Relaxed point defects in Ba2In2Si3O10S (Pca21)

Each is one defect in a periodic cell, named by the atoms that it adds and removes. Nearby atoms may have rearranged, and its site needn't be the most stable one. Unless it was free, the lattice is the bulk crystal's, which may come from another functional.

In in place of one O atom (Ba16In17O79S8Si24, charge +3), loosely relaxed in r2SCAN:
144
Lattice="0 5.3066 -8.8117 0 -5.3066 -8.8117 -23.1236 0 0" pbc="T T T"
S -15.071 -0.018 -16.07
S -3.639 0.047 -16.051
O -20.51 -0.415 -14.849
O -9.089 0.428 -14.77
Ba -6.519 -0.668 -14.565
Ba -17.726 0.651 -14.588
O -11.835 -1.253 -14.051
O -0.092 1.573 -13.798
O -8.896 -2.388 -13.585
Ba -2.292 -0.598 -13.212
In -21.489 0.389 -13.166
Ba -13.687 0.622 -13.207
In -10.097 -0.622 -13.048
O -4.692 0.557 -12.859
Si -4.724 2.149 -12.805
Si -16.279 -2.055 -12.684
O -16.275 -0.459 -12.698
O -17.712 2.538 -12.531
O -17.712 -2.795 -12.387
O -6.162 -2.448 -12.437
O -22.858 -0.942 -12.422
O -11.22 0.963 -12.328
O -6.076 2.842 -12.265
S -19.582 0.007 -11.69
S -8.042 0.024 -11.696
O -3.506 2.672 -11.747
In -8.115 -2.873 -11.636
In -19.606 -2.5 -11.579
In -8.085 2.449 -11.617
O -3.779 -2.75 -11.453
In -19.484 2.845 -11.525
O -1.206 -2.712 -11.395
O -15.323 -2.543 -11.416
O -15.351 2.76 -11.416
O -12.755 -2.589 -11.334
O -12.768 2.725 -11.334
O -21.7 -3.057 -11.164
O -10.135 -2.157 -11.174
O -10.134 3.146 -11.19
Si -11.29 -3.317 -11.09
Si -22.885 -1.942 -11.148
Si -11.3 1.995 -11.092
O -1.024 2.374 -10.998
O -21.664 2.284 -10.754
Si -2.506 -3.26 -10.562
Si -2.594 2.054 -10.556
Si -14.037 -2.04 -10.507
Si -14.057 3.265 -10.506
O -2.673 0.449 -10.448
O -14.018 -0.444 -10.336
Ba -5.37 -0.693 -10.213
Ba -16.582 0.647 -10.075
Si -22.977 2.601 -9.845
O -22.929 -1.125 -9.727
O -11.288 -4.05 -9.647
O -7.517 -2.505 -9.65
O -11.296 1.268 -9.647
O -18.938 2.365 -9.595
O -7.508 2.779 -9.617
O -19.141 -2.755 -9.532
O -23.009 4.122 -9.384
O -14.246 -2.941 -9.17
O -2.586 -2.435 -9.17
O -14.253 2.362 -9.168
O -2.836 2.964 -9.241
Ba -20.959 -4.679 -8.753
Ba -9.442 -0.631 -8.829
In -1.58 -0.56 -8.841
Ba -9.439 4.663 -8.819
Ba -20.674 0.373 -8.728
In -13.02 -4.687 -8.636
In -13.021 0.621 -8.624
O -0.193 1.554 -8.553
In -1.663 4.875 -8.581
O -6.867 -4.85 -8.386
Si -6.858 -3.254 -8.362
O -18.448 4.783 -8.424
O -6.848 0.448 -8.328
Si -6.891 2.044 -8.305
Si -18.343 3.197 -8.315
O -5.419 -2.51 -8.156
Si -18.36 -2.136 -8.239
O -18.311 -0.54 -8.25
O -16.971 -2.903 -7.984
O -16.935 2.499 -7.97
O -5.488 2.817 -8.007
O -11.901 -0.966 -7.913
O -11.916 4.328 -7.925
O -0.324 -4.436 -7.598
S -3.424 0.078 -7.393
In -3.56 -2.801 -7.253
In -15.004 -2.459 -7.205
S -15.073 -0.033 -7.244
In -3.587 2.533 -7.249
In -15.006 2.86 -7.183
O -7.771 -2.79 -7.047
O -7.841 2.514 -7.03
O -19.326 2.691 -7.049
O -21.89 2.897 -7.006
O -10.347 -2.72 -6.927
O -19.333 -2.63 -6.93
O -21.935 -2.468 -6.901
Si -0.217 2.167 -6.929
O -10.398 2.554 -6.924
O -12.973 -3.161 -6.767
O -1.475 3.167 -6.831
Si -11.817 -2.001 -6.677
O -13.005 2.157 -6.743
Si -11.84 3.312 -6.676
Si -0.263 -3.216 -6.572
O -1.495 -2.171 -6.641
Si -20.554 3.282 -6.168
Si -9.055 -3.28 -6.123
Si -20.582 -2.017 -6.09
Si -9.11 2.011 -6.105
O -20.519 -0.415 -6.001
O -9.119 0.414 -5.94
O -0.17 1.023 -5.796
Ba -6.54 -0.672 -5.736
Ba -17.767 0.698 -5.718
O -4.273 -2.351 -5.342
O -15.613 -2.8 -5.21
O -11.826 -1.279 -5.229
O -15.681 2.517 -5.196
O -4.034 2.775 -5.209
O -8.824 -2.381 -4.785
O -20.527 2.454 -4.777
O -20.652 -2.777 -4.616
Ba -2.451 -0.414 -4.508
Ba -13.685 0.621 -4.397
In -21.643 0.65 -4.418
In -10.094 -0.645 -4.22
O -4.793 0.503 -3.975
Si -16.253 -2.055 -3.914
O -16.25 -0.458 -3.912
Si -4.773 2.099 -3.916
In -22.667 -1.946 -3.743
O -11.208 0.957 -3.514
S -8.03 0.005 -2.867
S -19.731 -0.012 -2.843
O -2.457 0.449 -1.6
O -14.045 -0.444 -1.528
Ba -5.315 -0.717 -1.349
Ba -16.636 0.654 -1.317

In in place of one O atom (Ba16In17O79S8Si24, charge +5), relaxed in r2SCAN:
144
Lattice="0 5.3066 -8.8117 0 -5.3066 -8.8117 -23.1236 0 0" pbc="T T T"
S -15.081 -0.007 -16.128
S -2.824 0.419 -15.756
O -20.631 -0.442 -14.8
O -9.114 0.424 -14.724
Ba -17.705 0.635 -14.609
Ba -6.561 -0.641 -14.462
O -11.827 -1.308 -14.06
O -0.248 1.053 -14.01
O -20.498 2.313 -13.694
O -8.836 -2.363 -13.578
Ba -13.649 0.624 -13.268
In -21.593 0.446 -13.066
Ba -2.262 -0.736 -12.969
In -10.122 -0.645 -13.027
Si -16.198 -2.004 -12.772
O -16.201 -0.408 -12.757
O -4.673 0.506 -12.76
O -17.675 -2.702 -12.668
Si -4.785 2.091 -12.692
O -17.751 2.62 -12.691
O -11.198 0.985 -12.352
O -6.19 2.799 -12.366
O -6.133 -2.4 -12.259
O -22.811 -1.009 -12.2
In -19.438 -2.364 -11.699
S -19.545 0.058 -11.693
In -19.538 2.774 -11.66
In -8.152 -2.86 -11.596
S -8.054 0.022 -11.641
In -8.161 2.442 -11.582
O -3.635 -2.766 -11.521
O -12.791 -2.592 -11.362
O -15.376 -2.507 -11.425
O -21.697 2.163 -11.35
O -3.801 2.632 -11.409
O -1.239 2.602 -11.43
O -12.815 2.692 -11.384
O -15.433 2.831 -11.414
Si -22.867 3.277 -11.348
O -10.17 -2.124 -11.196
O -10.178 3.181 -11.174
Si -11.317 -3.298 -11.112
O -1.076 -2.871 -11.127
Si -11.329 2.006 -11.113
O -21.575 -3.046 -10.965
Si -22.821 -1.972 -10.918
Si -14.063 -2.027 -10.529
Si -2.525 2.105 -10.545
Si -14.08 3.277 -10.55
Si -2.51 -3.262 -10.44
O -14.029 -0.432 -10.359
O -2.521 0.503 -10.4
Ba -5.398 -0.687 -10.198
Ba -16.556 0.674 -10.123
O -22.814 4.217 -10.029
O -18.82 -2.885 -9.793
O -11.294 -4.029 -9.671
O -11.307 1.28 -9.668
O -19 2.537 -9.663
O -7.608 -2.557 -9.581
O -7.462 2.793 -9.59
O -22.871 -1.187 -9.508
O -14.278 -2.935 -9.197
O -14.286 2.365 -9.217
O -2.693 -2.337 -9.122
O -2.54 2.92 -9.134
Ba -20.725 -4.865 -8.899
Ba -20.842 0.71 -8.891
Ba -9.463 -0.587 -8.801
In -1.591 -0.508 -8.826
Ba -9.466 4.706 -8.808
In -1.358 4.69 -8.841
In -13.015 -4.675 -8.661
In -13.019 0.627 -8.657
Si -18.334 -2.137 -8.437
O -18.355 4.813 -8.354
O -6.817 -4.871 -8.282
Si -6.921 -3.277 -8.303
O -18.542 -0.561 -8.327
O -6.731 0.476 -8.296
Si -6.806 2.07 -8.287
Si -18.36 3.22 -8.316
O -5.483 -2.511 -8.156
O -5.358 2.848 -8.068
O -0.066 -4.486 -7.925
O -16.981 -2.806 -7.92
O -11.91 -0.97 -7.939
O -16.988 2.467 -7.948
O -11.907 4.35 -7.925
O -0.257 0.694 -7.586
O -19.49 -2.82 -7.319
S -15.087 -0.012 -7.312
In -3.725 -2.605 -7.193
In -14.977 -2.435 -7.219
In -3.562 2.416 -7.185
In -14.965 2.883 -7.248
S -3.303 -0.035 -7.083
O -19.455 2.715 -7.117
O -7.767 -2.813 -6.962
O -7.72 2.516 -6.979
O -10.312 2.611 -6.955
O -10.343 -2.723 -6.944
O -22.013 2.772 -6.9
O -12.965 -3.17 -6.809
O -12.948 2.133 -6.827
O -1.167 -2.291 -6.71
Si -11.815 -2.005 -6.707
O -1.526 3.022 -6.686
Si -11.801 3.301 -6.706
Si -0.839 -3.916 -6.636
Si -0.288 2.012 -6.581
O -21.063 -0.796 -6.436
Si -20.307 -2.147 -6.162
Si -9.091 -3.286 -6.08
Si -9.052 2.042 -6.105
Si -20.639 3.269 -6.131
In -23.096 -0.816 -6.001
O -9.103 0.445 -5.94
Ba -17.659 0.787 -5.823
Ba -6.619 -0.656 -5.677
O -11.838 -1.283 -5.259
O -15.553 -2.77 -5.22
O -4.138 -2.406 -5.158
O -15.522 2.56 -5.239
O -4.176 2.86 -5.232
O -0.219 1.192 -5.133
O -8.885 -2.369 -4.753
O -20.545 2.445 -4.728
Ba -13.655 0.632 -4.448
In -10.13 -0.634 -4.228
Si -16.257 -2.004 -3.974
Ba -2.607 -0.539 -4.015
O -16.246 -0.406 -3.979
O -22.843 -1.035 -3.875
O -4.858 0.551 -3.942
Si -4.792 2.146 -3.891
In -21.727 0.891 -3.767
O -11.204 0.988 -3.543
S -19.598 -0.079 -3.155
S -8.067 0.021 -2.858
O -14.008 -0.436 -1.565
Ba -5.469 -0.69 -1.361
O -2.596 0.446 -1.432
Ba -16.547 0.638 -1.339

In in place of one O atom (Ba16In17O79S8Si24, charge -1), loosely relaxed in r2SCAN:
144
Lattice="0 5.3066 -8.8117 0 -5.3066 -8.8117 -23.1236 0 0" pbc="T T T"
S -3.645 -0.054 -16.153
S -15.087 -0.018 -16.08
O -20.7 -0.411 -14.763
O -9.152 0.37 -14.737
Ba -6.407 -0.727 -14.55
Ba -17.927 0.677 -14.549
O -0.285 1.108 -14.173
O -11.779 -1.351 -14.018
Ba -2.104 -0.812 -13.302
Ba -13.679 0.543 -13.224
In -21.633 0.699 -13.07
In -10.07 -0.68 -12.999
O -17.579 -2.643 -12.767
O -4.714 0.383 -12.812
Si -4.76 1.976 -12.777
Si -16.134 -1.935 -12.711
O -16.183 -0.333 -12.669
O -17.664 2.66 -12.668
O -11.218 0.907 -12.278
O -6.138 2.711 -12.308
O -22.752 -0.857 -12.201
O -6.04 -2.512 -12.112
O -3.452 -2.771 -11.735
In -19.339 -2.254 -11.665
S -7.997 -0.057 -11.677
In -19.553 2.918 -11.722
In -8.062 -2.899 -11.566
S -19.537 0.161 -11.645
In -8.106 2.386 -11.586
O -3.668 2.488 -11.631
O -21.607 2.246 -11.357
O -1.121 2.451 -11.369
O -12.794 -2.607 -11.304
O -15.392 -2.455 -11.306
O -12.841 2.648 -11.324
O -15.454 2.932 -11.297
O -10.159 -2.167 -11.188
O -10.192 3.135 -11.18
Si -22.839 3.401 -11.238
Si -11.318 -3.32 -11.065
O -0.916 -2.773 -11.065
Si -11.344 1.971 -11.073
Si -22.735 -1.772 -10.875
O -21.373 -2.701 -10.779
Si -2.383 -3.276 -10.569
Si -2.469 1.964 -10.615
Si -14.055 -2.009 -10.453
Si -14.075 3.299 -10.474
O -2.526 0.377 -10.369
O -13.974 -0.412 -10.304
Ba -5.128 -0.733 -10.175
Ba -16.741 0.722 -10.084
O -18.388 -2.698 -9.877
O -18.832 2.56 -9.683
O -11.293 -4.019 -9.606
O -11.322 1.279 -9.611
O -7.697 2.67 -9.552
O -22.839 3.87 -9.645
O -7.762 -2.664 -9.509
O -22.898 -0.984 -9.491
O -2.792 -2.371 -9.279
O -2.777 2.877 -9.305
O -14.212 -2.887 -9.099
O -14.285 2.416 -9.126
Ba -20.941 -4.869 -8.772
Ba -9.444 -0.633 -8.828
Ba -21.019 0.802 -8.77
In -1.514 4.583 -8.76
Ba -9.422 4.68 -8.828
In -13.022 -4.682 -8.586
In -1.588 -0.585 -8.559
In -13.049 0.639 -8.579
O -6.896 -4.965 -8.358
Si -18.231 -2.097 -8.377
O -6.908 0.334 -8.381
Si -6.904 -3.365 -8.317
O -18.345 -0.509 -8.313
Si -6.896 1.931 -8.339
Si -18.45 3.244 -8.251
O -5.472 -2.619 -8.223
O -5.45 2.647 -8.24
O -18.388 4.838 -8.25
O -0.391 -4.455 -8.062
O -11.899 -0.959 -7.868
O -11.861 4.354 -7.869
O -16.918 -2.805 -7.73
O -0.431 0.972 -7.742
O -17.117 2.495 -7.678
O -19.43 -2.845 -7.478
In -3.578 -2.946 -7.315
S -3.654 -0.05 -7.264
In -3.58 2.419 -7.287
S -15.123 0.043 -7.244
O -19.714 2.766 -7.232
In -15.063 2.836 -7.152
O -21.922 -2.818 -7.084
In -14.965 -2.41 -7.125
O -1.588 3.274 -6.968
O -7.696 -2.927 -6.91
O -10.291 -2.713 -6.927
O -1.518 -2.335 -6.885
O -7.693 2.389 -6.946
O -10.279 2.581 -6.925
Si -0.312 -3.457 -6.801
O -12.914 -3.187 -6.752
O -12.913 2.116 -6.802
Si -11.773 -2.016 -6.659
Si -11.769 3.275 -6.675
Si -0.577 2.043 -6.536
O -22.195 2.719 -6.465
Si -20.531 -2.244 -6.425
O -20.461 -0.654 -6.361
Si -9.052 -3.341 -6.072
Si -9.03 1.966 -6.079
Si -20.742 3.287 -6.022
O -9.128 0.37 -5.925
Ba -6.44 -0.746 -5.73
Ba -18.097 0.651 -5.718
O -4.311 -2.562 -5.34
In -22.625 -0.73 -5.272
O -4.402 2.748 -5.349
O -11.789 -1.313 -5.204
O -1.233 1.516 -5.176
O -15.331 -2.685 -5.077
O -15.188 2.758 -5.071
O -20.296 -2.981 -4.991
O -8.881 -2.453 -4.726
O -20.256 2.52 -4.689
O -8.824 2.85 -4.732
Ba -13.682 0.622 -4.407
Ba -2.457 -0.671 -4.294
In -10.076 -0.661 -4.182
O -16.199 -0.347 -3.976
Si -16.206 -1.945 -3.919
O -4.811 0.459 -3.908
Si -4.721 2.056 -3.909
O -11.218 0.925 -3.462
In -21.798 1.07 -3.534
S -7.999 -0.044 -2.869
S -19.423 0.056 -2.77
O -2.488 0.429 -1.606
O -13.923 -0.416 -1.518
Ba -5.197 -0.767 -1.34
Ba -16.647 0.615 -1.284

In in place of one O atom (Ba16In17O79S8Si24, charge -3), loosely relaxed in r2SCAN:
144
Lattice="0 5.3066 -8.8117 0 -5.3066 -8.8117 -23.1236 0 0" pbc="T T T"
O -18.479 -0.224 -16.909
S -3.593 -0.038 -16.113
S -15.027 -0.084 -16.042
O -20.745 -0.41 -14.666
O -8.814 0.26 -14.685
Ba -6.346 -0.793 -14.576
Ba -17.856 0.795 -14.546
O -0.231 1.265 -14.068
O -11.766 -1.193 -14.021
Ba -13.582 0.841 -13.351
Ba -2.051 -0.555 -13.259
In -10.002 -0.736 -13.027
In -21.575 0.648 -12.998
Si -16.243 -1.893 -12.777
O -16.023 -0.299 -12.839
O -4.649 0.293 -12.774
O -6.181 -2.74 -12.75
Si -4.702 1.891 -12.726
O -6.17 2.57 -12.733
O -17.426 2.776 -12.543
O -17.666 -2.367 -12.183
O -22.75 -0.979 -12.237
O -11.085 0.849 -12.244
O -15.084 -2.554 -11.764
In -7.98 -2.994 -11.694
S -7.883 -0.14 -11.704
In -7.969 2.315 -11.674
In -19.453 2.951 -11.654
S -19.349 0.532 -11.555
O -15.009 2.926 -11.62
O -12.583 -2.621 -11.35
O -1.534 -2.47 -11.363
O -22.033 2.063 -11.395
O -1.504 2.684 -11.443
O -4.069 -3.001 -11.266
O -9.976 -2.339 -11.178
O -4.061 2.329 -11.25
O -12.502 2.743 -11.239
Si -23.07 3.28 -11.227
O -22.299 -3.522 -11.125
Si -11.2 -3.446 -11.077
Si -23.015 -2.085 -11.073
In -19.727 -2.135 -11.145
O -9.92 2.946 -11.071
Si -11.152 1.852 -10.981
Si -13.958 -2.041 -10.692
O -13.935 -0.444 -10.564
Si -2.635 -3.277 -10.489
Ba -16.337 0.923 -10.531
Si -2.632 2.01 -10.483
Si -13.845 3.314 -10.51
O -2.459 0.428 -10.299
Ba -5.123 -0.726 -10.112
O -7.178 -2.612 -9.743
O -7.161 2.693 -9.739
O -23.001 3.845 -9.704
O -11.225 -4.158 -9.631
O -23.016 -1.355 -9.61
O -11.181 1.108 -9.558
O -18.731 -3.268 -9.467
O -19.709 3.117 -9.445
O -14.265 -2.869 -9.324
O -14.207 2.371 -9.253
Ba -21.479 0.992 -9.152
O -2.867 -2.427 -9.118
O -2.79 2.915 -9.144
Ba -20.959 -4.739 -8.867
Ba -9.217 -0.658 -8.924
Ba -9.443 4.543 -8.806
O -17.114 2.919 -8.678
In -1.487 4.677 -8.653
In -13.061 -4.652 -8.599
In -1.552 -0.692 -8.575
In -12.95 0.27 -8.516
O -6.872 -4.931 -8.352
Si -6.867 -3.335 -8.312
Si -18.17 -2.273 -8.34
In -18.576 0.211 -8.306
O -6.772 0.407 -8.316
Si -6.807 2.003 -8.307
Si -18.595 3.501 -8.32
O -11.378 -1.306 -7.979
O -0.351 -4.376 -7.914
O -11.874 4.346 -7.878
O -16.773 -2.893 -7.759
O -0.537 0.969 -7.793
O -5.552 -2.608 -7.684
O -5.483 2.753 -7.736
In -14.909 -1.897 -7.395
S -16.141 0.316 -7.383
In -15.264 2.793 -7.396
O -8.112 -2.844 -7.297
S -3.651 -0.041 -7.281
O -8.035 2.48 -7.277
In -3.502 -2.915 -7.12
In -3.457 2.417 -7.145
O -21.884 -2.588 -6.962
O -19.273 -2.369 -7.024
O -13.077 -3.09 -6.906
O -21.93 2.746 -6.942
O -19.247 2.967 -6.857
O -1.419 -2.185 -6.795
O -10.557 2.419 -6.827
O -1.43 3.23 -6.786
Si -0.214 -3.32 -6.699
Si -11.729 -2.194 -6.707
O -10.589 -3.371 -6.599
Si -0.283 2.058 -6.627
O -13.213 2.337 -6.578
Si -11.943 3.33 -6.623
Si -9.158 1.942 -6.178
Si -9.073 -3.481 -6.104
Si -20.606 -1.96 -6.131
O -9.045 0.347 -5.991
Si -20.644 3.298 -6.04
O -20.754 -0.383 -5.889
Ba -6.443 -0.779 -5.752
O -15.997 2.652 -5.376
O -15.27 -2.288 -5.323
O -11.765 -1.375 -5.296
O -0.339 1.391 -5.172
O -3.822 -2.668 -5.059
Ba -18.168 1.031 -5.132
O -3.811 2.601 -5.068
O -20.413 -2.857 -4.792
O -8.809 -2.484 -4.84
O -8.85 2.807 -4.84
O -20.544 2.401 -4.718
Ba -2.163 -0.523 -4.49
Ba -13.725 0.734 -4.538
In -10.047 -0.726 -4.296
In -21.71 0.7 -4.119
Si -16.028 -1.763 -3.996
O -4.726 0.278 -3.964
Si -4.719 1.879 -3.927
O -16.113 -0.179 -3.804
O -22.929 -0.938 -3.575
O -11.166 0.825 -3.511
S -8.013 -0.13 -2.854
S -19.669 0.002 -2.783
O -13.82 -0.397 -1.544
O -2.433 0.442 -1.545
Ba -5.161 -0.708 -1.296
Ba -16.624 0.586 -1.16

In in place of one O atom (Ba16In17O79S8Si24, charge +2, atomic moments summing to 0.7 μB), loosely relaxed in r2SCAN:
144
Lattice="0 5.3066 -8.8117 0 -5.3066 -8.8117 -23.1236 0 0" pbc="T T T"
S -15.062 -0.034 -16.057
S -3.622 0.043 -16.047
O -20.51 -0.44 -14.88
O -9.091 0.427 -14.758
Ba -17.753 0.646 -14.571
Ba -6.485 -0.661 -14.549
O -11.821 -1.258 -14.044
O -0.122 1.36 -13.99
O -8.888 -2.389 -13.57
O -20.646 2.478 -13.478
Ba -2.249 -0.603 -13.192
In -21.481 0.359 -13.195
Ba -13.691 0.608 -13.199
In -10.089 -0.618 -13.034
O -4.693 0.558 -12.865
Si -4.724 2.151 -12.806
Si -16.256 -2.053 -12.683
O -16.236 -0.456 -12.705
O -17.709 2.552 -12.549
O -17.701 -2.773 -12.447
O -6.142 -2.433 -12.37
O -22.832 -0.903 -12.313
O -11.22 0.964 -12.316
O -6.074 2.842 -12.243
O -3.499 2.668 -11.766
S -19.552 0.029 -11.706
S -8.036 0.025 -11.687
In -8.11 -2.862 -11.618
In -19.578 -2.488 -11.579
In -8.085 2.453 -11.606
O -3.682 -2.692 -11.535
In -19.511 2.85 -11.537
O -15.348 -2.534 -11.374
O -15.369 2.769 -11.382
O -1.11 -2.717 -11.277
O -12.77 -2.591 -11.33
O -12.779 2.721 -11.326
O -10.147 -2.149 -11.17
O -10.145 3.155 -11.184
Si -11.3 -3.311 -11.082
Si -11.307 2 -11.083
Si -22.833 -1.868 -11.008
O -1.044 2.296 -11.012
O -21.557 -2.845 -10.877
O -21.643 2.248 -10.773
Si -2.48 -3.225 -10.552
Si -2.611 2.037 -10.559
Si -14.046 -2.038 -10.488
Si -14.065 3.268 -10.492
O -2.741 0.443 -10.405
O -14.012 -0.439 -10.326
Ba -5.336 -0.698 -10.204
Ba -16.623 0.642 -10.074
Si -22.97 2.6 -9.916
O -11.298 -4.043 -9.639
O -18.933 -2.835 -9.582
O -7.562 -2.51 -9.62
O -22.98 -1.015 -9.62
O -11.302 1.274 -9.637
O -18.89 2.367 -9.611
O -7.559 2.784 -9.599
O -23.011 4.126 -9.466
O -2.863 2.987 -9.271
O -2.671 -2.383 -9.181
O -14.249 2.368 -9.152
O -14.23 -2.93 -9.146
Ba -20.931 -4.682 -8.829
Ba -9.434 -0.617 -8.824
Ba -9.435 4.682 -8.816
In -1.627 -0.528 -8.744
Ba -20.693 0.378 -8.718
In -13.032 -4.694 -8.628
In -13.029 0.619 -8.611
O -0.21 1.594 -8.625
In -1.66 4.871 -8.639
O -6.877 -4.855 -8.381
O -18.418 4.758 -8.359
Si -6.871 -3.259 -8.35
O -18.306 -0.565 -8.261
O -6.865 0.455 -8.336
Si -6.897 2.052 -8.307
Si -18.345 3.17 -8.294
O -5.431 -2.523 -8.166
Si -18.317 -2.161 -8.238
O -5.493 2.827 -8.045
O -0.341 -4.325 -7.855
O -16.936 -2.911 -7.886
O -11.893 -0.962 -7.898
O -16.947 2.463 -7.905
O -11.903 4.333 -7.916
S -3.534 0.094 -7.369
In -3.571 -2.817 -7.252
In -3.588 2.555 -7.264
In -14.982 -2.459 -7.172
S -15.071 -0.032 -7.235
In -15.008 2.847 -7.165
O -19.381 2.634 -7.08
O -7.755 -2.799 -7.014
O -19.364 -2.661 -6.993
Si -0.272 2.136 -7.007
O -7.816 2.51 -7.002
O -21.935 2.853 -6.955
O -10.332 -2.712 -6.922
O -21.952 -2.471 -6.935
O -10.376 2.566 -6.919
O -1.484 3.201 -6.876
O -12.952 -3.167 -6.753
Si -0.276 -3.247 -6.68
O -1.516 -2.19 -6.68
Si -11.805 -2.001 -6.667
O -12.985 2.151 -6.744
Si -11.829 3.31 -6.672
Si -20.576 3.255 -6.163
Si -9.049 -3.282 -6.106
Si -20.597 -2.036 -6.123
Si -9.097 2.014 -6.092
O -20.504 -0.439 -6.02
O -0.343 0.881 -6.032
O -9.118 0.417 -5.931
Ba -6.513 -0.661 -5.727
Ba -17.813 0.684 -5.688
O -4.307 -2.348 -5.352
O -15.558 -2.801 -5.172
O -11.812 -1.281 -5.218
O -15.604 2.509 -5.163
O -4.11 2.822 -5.249
O -8.829 -2.382 -4.768
O -20.518 2.469 -4.752
Ba -2.408 -0.353 -4.539
In -21.731 0.645 -4.434
Ba -13.693 0.609 -4.385
In -10.088 -0.637 -4.205
O -4.792 0.534 -3.964
Si -16.247 -2.053 -3.902
In -22.762 -2.048 -3.884
O -16.225 -0.456 -3.911
Si -4.757 2.129 -3.919
O -11.211 0.962 -3.505
S -8.03 0.015 -2.861
S -19.641 -0.015 -2.844
O -2.517 0.481 -1.603
O -14.035 -0.44 -1.522
Ba -5.286 -0.703 -1.364
Ba -16.692 0.643 -1.299

In in place of one O atom (Ba16In17O79S8Si24, charge +4, atomic moments summing to 0.6 μB), loosely relaxed in r2SCAN:
144
Lattice="0 5.3066 -8.8117 0 -5.3066 -8.8117 -23.1236 0 0" pbc="T T T"
S -15.105 0.015 -16.106
S -2.864 0.338 -15.785
O -20.673 -0.47 -14.829
O -9.109 0.44 -14.725
Ba -17.786 0.683 -14.591
Ba -6.543 -0.645 -14.469
O -11.824 -1.29 -14.052
O -0.273 1.005 -14.036
O -20.393 2.309 -13.694
O -8.839 -2.351 -13.577
Ba -13.673 0.626 -13.251
In -21.58 0.475 -13.091
Ba -2.224 -0.764 -12.986
In -10.12 -0.626 -13.027
Si -16.222 -1.999 -12.771
O -16.225 -0.403 -12.781
O -4.675 0.505 -12.756
O -17.686 -2.713 -12.66
Si -4.778 2.092 -12.699
O -17.696 2.584 -12.627
O -6.142 -2.435 -12.264
O -11.206 0.993 -12.339
O -6.176 2.805 -12.337
O -22.789 -0.999 -12.232
In -19.463 -2.383 -11.684
S -19.538 0.04 -11.709
In -19.526 2.791 -11.678
In -8.161 -2.851 -11.592
S -8.045 0.025 -11.648
In -8.151 2.447 -11.583
O -3.652 -2.743 -11.531
O -3.763 2.645 -11.45
O -15.401 -2.481 -11.409
O -1.207 2.601 -11.427
O -12.803 2.721 -11.359
O -15.407 2.853 -11.386
O -12.814 -2.592 -11.343
O -21.668 2.136 -11.323
Si -22.827 3.263 -11.329
O -1.089 -2.858 -11.211
O -10.184 -2.117 -11.194
O -10.167 3.181 -11.17
Si -11.334 -3.289 -11.1
Si -11.327 2.015 -11.099
O -21.576 -3.095 -11.047
Si -22.802 -2.008 -10.985
Si -2.503 2.107 -10.566
Si -2.497 -3.272 -10.497
Si -14.087 -2.012 -10.516
Si -14.068 3.304 -10.519
O -14.03 -0.415 -10.356
O -2.509 0.502 -10.433
Ba -5.388 -0.694 -10.199
Ba -16.603 0.7 -10.132
O -22.79 4.186 -9.995
O -18.803 -2.851 -9.769
O -11.308 -4.013 -9.654
O -11.31 1.289 -9.655
O -18.95 2.51 -9.682
O -7.631 -2.553 -9.573
O -22.856 -1.25 -9.551
O -7.475 2.801 -9.592
O -14.313 -2.914 -9.179
O -14.272 2.394 -9.186
O -2.651 -2.386 -9.148
O -2.533 2.919 -9.149
In -1.573 -0.537 -8.86
Ba -20.821 0.713 -8.894
In -1.361 4.715 -8.899
Ba -20.773 -4.77 -8.841
Ba -9.459 -0.575 -8.807
Ba -9.475 4.708 -8.818
In -13.034 -4.654 -8.636
In -13.035 0.637 -8.642
Si -18.389 -2.074 -8.401
O -18.484 -0.484 -8.405
O -6.865 -4.893 -8.306
Si -6.921 -3.295 -8.319
O -6.754 0.483 -8.308
Si -6.81 2.078 -8.294
Si -18.38 3.225 -8.322
O -18.389 4.818 -8.348
O -5.454 -2.587 -8.223
O -5.363 2.855 -8.082
O -0.145 -4.423 -7.961
O -11.902 -0.954 -7.935
O -17.007 2.488 -7.909
O -11.914 4.363 -7.915
O -17.077 -2.771 -7.792
O -0.238 0.595 -7.606
O -19.655 -2.626 -7.365
S -15.101 0 -7.301
In -3.694 -2.639 -7.22
In -15.019 -2.431 -7.199
S -3.402 -0.053 -7.214
In -3.558 2.405 -7.198
O -19.498 2.7 -7.162
In -14.996 2.891 -7.225
O -7.732 -2.815 -6.956
O -7.719 2.523 -6.979
O -10.323 -2.699 -6.947
O -10.315 2.624 -6.95
O -22.046 2.703 -6.882
O -12.961 -3.157 -6.81
O -12.956 2.146 -6.805
Si -11.809 -1.996 -6.708
Si -11.808 3.312 -6.697
Si -0.903 -3.928 -6.636
O -1.357 -2.328 -6.614
Si -0.293 1.889 -6.564
O -1.548 2.881 -6.622
Si -20.667 3.239 -6.15
Si -9.072 -3.272 -6.085
Si -20.501 -2.046 -6.142
In -22.908 -1 -6.102
Si -9.051 2.054 -6.104
O -20.679 -0.441 -6.022
O -9.101 0.457 -5.939
Ba -17.745 0.751 -5.802
Ba -6.593 -0.649 -5.674
O -11.826 -1.277 -5.258
O -4.214 2.854 -5.251
O -15.505 -2.746 -5.183
O -4.189 -2.422 -5.199
O -0.178 1.033 -5.157
O -15.516 2.557 -5.216
O -8.868 -2.356 -4.755
O -20.499 2.421 -4.755
Ba -13.679 0.625 -4.441
In -10.126 -0.619 -4.226
Ba -2.519 -0.574 -4.147
O -16.25 -0.398 -3.963
O -4.813 0.531 -3.951
Si -16.238 -1.996 -3.943
O -22.77 -1.087 -3.861
In -21.583 0.767 -3.891
Si -4.789 2.128 -3.9
O -11.217 0.99 -3.526
S -19.533 -0.051 -2.929
S -8.058 0.027 -2.861
O -14.005 -0.408 -1.542
O -2.584 0.431 -1.521
Ba -5.438 -0.683 -1.386
Ba -16.595 0.661 -1.32
